Relaxed surfaces of Mg13Ir3 (R-3c)

Miller indices refer to the conventional cell with roughly a = 16.1 Å, c = 8.4 Å. A slab's termination, or an adsorbate's site, needn't be the most stable one. Unless it was free, the lattice is the bulk crystal's, which may come from another functional.

A (32-51) slab (24 Ir and 104 Mg atoms), relaxed in r2SCAN with the first 46 atoms held:
128
Lattice="9.6468 0 0 -1.3246 21.6997 0 0 0 26.126" pbc="T T F"
Ir 4.294 3.353 10.903
Mg -0.709 14.401 10.91
Mg 6.478 21.441 10.951
Ir 8.852 4.644 11.414
Ir 5.343 8.257 11.366
Mg 2.364 1.616 11.694
Mg 3.859 6.03 11.659
Mg 0.577 9.711 11.732
Mg 1.702 12.466 11.694
Mg 6.525 12.466 11.694
Mg 2.827 15.222 11.656
Mg -0.455 18.902 11.73
Ir 7.707 16.676 12.023
Ir 4.199 20.288 11.974
Mg 6.573 3.492 12.437
Mg 4.113 10.532 12.479
Ir -0.89 21.58 12.486
Mg 8.09 6.948 12.843
Mg 2.941 17.987 12.752
Mg 6.477 19.097 12.77
Mg 1.654 20.667 12.904
Mg 9.32 2.537 13.022
Mg 6.827 9.678 13.104
Mg 1.135 5.368 13.18
Mg 0.472 16.218 13.18
Mg 5.296 16.218 13.18
Mg 5.089 1.058 13.257
Mg 2.596 8.198 13.338
Mg 3.826 3.787 13.517
Mg -0.71 11.768 13.457
Mg 4.114 13.339 13.591
Mg 7.65 14.448 13.609
Mg 7.803 0.204 13.881
Mg 5.343 7.243 13.923
Ir 1.835 10.856 13.875
Ir 2.884 15.759 14.338
Ir 6.393 12.147 14.386
Mg 1.692 1.024 14.628
Mg 1.4 13.533 14.631
Mg 8.057 4.705 14.701
Mg -0.095 9.119 14.666
Mg 7.765 17.214 14.704
Mg -0.757 19.969 14.666
Mg 4.066 19.969 14.666
Ir 3.064 6.091 14.946
Ir 6.573 2.479 14.995
Mg 5.601 0.928 7.118
Mg 8.167 17.428 7.063
Mg 5.163 11.935 7.232
Mg 6.279 14.923 7.315
Mg 0.016 1.796 7.381
Mg 1.383 21.049 7.416
Mg 7.806 20.422 7.502
Mg 2.718 18.223 7.57
Mg 8.546 7.605 7.727
Mg 8.068 10.638 7.721
Mg 1.99 7.531 7.817
Mg -0.485 13.854 8.02
Ir 5.444 17.31 8.149
Mg 3.454 15.527 8.444
Mg 1.842 11.468 8.528
Ir 0.21 18.986 8.529
Ir 7.672 0.691 8.588
Mg 5.327 7.756 8.603
Mg 5.084 20.014 8.587
Mg 3.016 2.173 8.698
Mg 8.955 4.736 8.713
Mg 4.041 5.074 8.794
Ir 6.803 12.84 8.964
Ir 0.409 9.269 9.105
Mg 6.477 3.021 9.324
Ir 1.614 14.003 9.607
Mg 0.719 16.624 9.62
Mg 7.543 18.041 9.668
Mg 5.581 10.482 9.782
Mg 4.143 13.066 9.862
Mg -0.42 21.229 9.876
Mg -0.66 11.675 10.046
Mg 6.267 15.383 10.119
Mg 2.959 8.871 10.195
Mg 2.23 19.642 10.168
Mg 5.136 0.695 10.313
Mg 9.151 2.166 10.282
Mg 7.77 8.735 10.367
Mg 1.727 4.196 10.533
Mg 0.49 6.912 10.497
Mg 6.581 5.837 10.573
Mg 4.801 17.927 10.573
Mg 4.058 11.177 15.388
Mg 1.744 17.967 15.505
Ir 7.617 7.332 15.583
Mg 1.6 3.768 15.71
Mg 5.472 4.992 15.701
Mg 5.658 14.428 15.725
Mg 0.564 6.547 15.856
Mg 6.584 10.04 16.075
Mg 8.271 12.782 16.116
Mg 4.494 17.096 16.1
Mg 8.946 1.782 16.175
Mg 4.13 2.247 16.184
Mg 2.832 8.555 16.17
Mg 1.635 20.773 16.236
Mg 1.332 11.122 16.446
Mg 0.148 15.801 16.59
Mg 6.203 0.232 16.669
Ir -0.649 18.464 16.729
Mg 6.422 19.426 16.677
Ir 1.832 1.431 17.148
Mg 2.962 14.74 17.072
Mg 5.447 7.676 17.156
Ir 3.709 19.533 17.248
Mg 3.126 5.457 17.505
Mg 7.948 5.662 17.632
Mg 8.766 8.653 17.572
Ir 4.294 10.132 17.646
Ir 0.659 13.383 17.571
Mg 6.696 3.043 17.657
Mg -0.792 20.946 17.815
Mg 5.614 12.405 17.881
Mg 7.287 16.981 17.971
Ir 5.434 15.176 18.112
Mg 1.416 18.611 18.335
Mg 0.499 3.193 18.518
Mg 3.77 0.125 18.607
Mg 2.766 12.147 18.698
Mg 7.968 14.261 18.692
Mg -0.517 11.461 18.795
Mg 4.353 17.51 18.883

A (31-42) slab (24 Ir and 104 Mg atoms), relaxed in r2SCAN with the first 51 atoms held:
128
Lattice="9.6468 0 0 4.7284 22.7145 0 0 0 25.614" pbc="T T F"
Mg 2.922 5.316 10.745
Mg 4.463 10.151 10.765
Mg 12.276 21.587 10.844
Mg 8.649 13.898 10.883
Mg 9.032 1.433 11.046
Mg 5.391 7.112 11.046
Mg 10.214 7.112 11.046
Mg 11.396 12.791 11.046
Mg 10.166 16.382 11.008
Mg 7.755 18.469 11.046
Mg 12.578 18.469 11.046
Mg 5.344 20.557 11.083
Mg 2.132 0.326 11.209
Mg 3.233 15.351 11.248
Mg 6.318 4.074 11.326
Mg 7.86 8.908 11.346
Ir 9.117 11.329 11.534
Mg 11.396 9.921 11.798
Ir 7.802 6.236 11.93
Mg 8.88 21.018 12.092
Mg 6.285 1.281 12.155
Ir 7.888 16.132 12.419
Mg 5.343 17.135 12.393
Mg 3.594 2.867 12.465
Mg 6.573 11.313 12.538
Ir 4.028 12.316 12.512
Mg 5.958 14.224 12.465
Mg 10.549 4.453 12.776
Mg 3.036 7.43 12.838
Ir 13.76 22.212 13
Mg 10.167 18.527 13.133
Ir 12.446 17.119 13.396
Mg 0.869 1.66 13.604
Mg 13.703 19.541 13.584
Mg 5.055 5.408 13.722
Mg 8.683 13.097 13.683
Mg 6.572 7.892 13.847
Mg 7.802 4.3 13.885
Mg 4.161 9.979 13.885
Mg 8.984 9.979 13.885
Mg 11.397 12.066 13.922
Mg 10.167 15.658 13.885
Mg 6.525 21.336 13.885
Mg 11.349 21.336 13.885
Mg 3.267 14.55 14.048
Mg 9.286 6.861 14.087
Mg 4.266 0.418 14.185
Mg 7.453 18.298 14.165
Ir 5.523 2.839 14.374
Mg 7.802 1.431 14.637
Ir 8.937 20.46 14.769
Mg 5.406 1.686 7.264
Mg 6.53 13.644 7.636
Ir 6.58 16.343 7.649
Mg 2.933 12.792 7.681
Mg 7.814 18.699 7.944
Mg 9.083 15.647 8.028
Mg 1.989 4.009 8.109
Mg 3.12 9.753 8.141
Mg 4.148 15.417 8.123
Mg 12.314 22.308 8.086
Mg 10.966 6.956 8.227
Ir 5.114 11.443 8.22
Mg 5.448 21.013 8.158
Mg 9.222 2.183 8.328
Mg 6.674 4.247 8.302
Mg 4.333 6.384 8.329
Mg 6.053 9.015 8.275
Mg 2.329 0.792 8.439
Mg 11.671 17.426 8.368
Mg 9.799 12.651 8.512
Mg 5.099 18.159 8.837
Ir 12.808 19.884 8.971
Ir 11.35 14.756 9.137
Mg 7.852 6.844 9.164
Mg 9.954 9.677 9.35
Ir 6.827 1.837 9.442
Mg 10.181 19.842 9.383
Mg 4.247 2.879 9.617
Mg 7.304 11.37 9.593
Ir 7.658 20.843 9.666
Mg 9.606 22.686 9.691
Ir 2.903 8.012 10.108
Mg 4.622 13.018 10.096
Mg 6.667 15.85 10.056
Mg 9.108 4.397 10.267
Ir 1.65 2.828 10.476
Mg 5.278 12.653 14.886
Mg 7.394 15.463 14.948
Mg 2.35 5.688 15.1
Mg 4.702 17.007 15.25
Ir 4.289 7.62 15.313
Mg 2.986 2.823 15.354
Ir 10.054 3.8 15.433
Mg 11.392 8.641 15.374
Mg 11.656 18.607 15.518
Mg 6.633 10.205 15.606
Mg 13.757 21.664 15.604
Ir 10.282 13.724 15.774
Ir 8.762 8.693 16.272
Mg 5.028 4.733 16.461
Mg 10.055 11.107 16.526
Mg 11.76 15.838 16.542
Mg 5.393 1.546 16.737
Mg 7.63 22.016 16.697
Mg 0.663 1.483 16.763
Mg 7.779 3.443 16.772
Mg 9.286 6.081 16.796
Mg 6.491 7.417 16.795
Mg 7.896 12.986 16.758
Mg 8.883 18.544 16.81
Mg 6.036 19.515 16.768
Mg 2.949 12.799 16.906
Ir 6.653 16.967 16.903
Mg 10.499 20.98 16.91
Mg 4.081 9.793 17.043
Ir 5.555 11.945 17.28
Mg 5.546 14.631 17.433
Mg 9.06 15.723 17.462
Mg 1.815 4.24 17.677
Mg 3.3 6.919 17.693
Ir 5.215 21.802 17.797
Ir 11.316 18.037 17.894
Mg 7.866 0.344 18.106
Mg 7.451 10.205 18.188
Mg 4.262 17.307 18.192
Mg 10.363 8.467 18.268
Mg 12.965 20.057 18.305
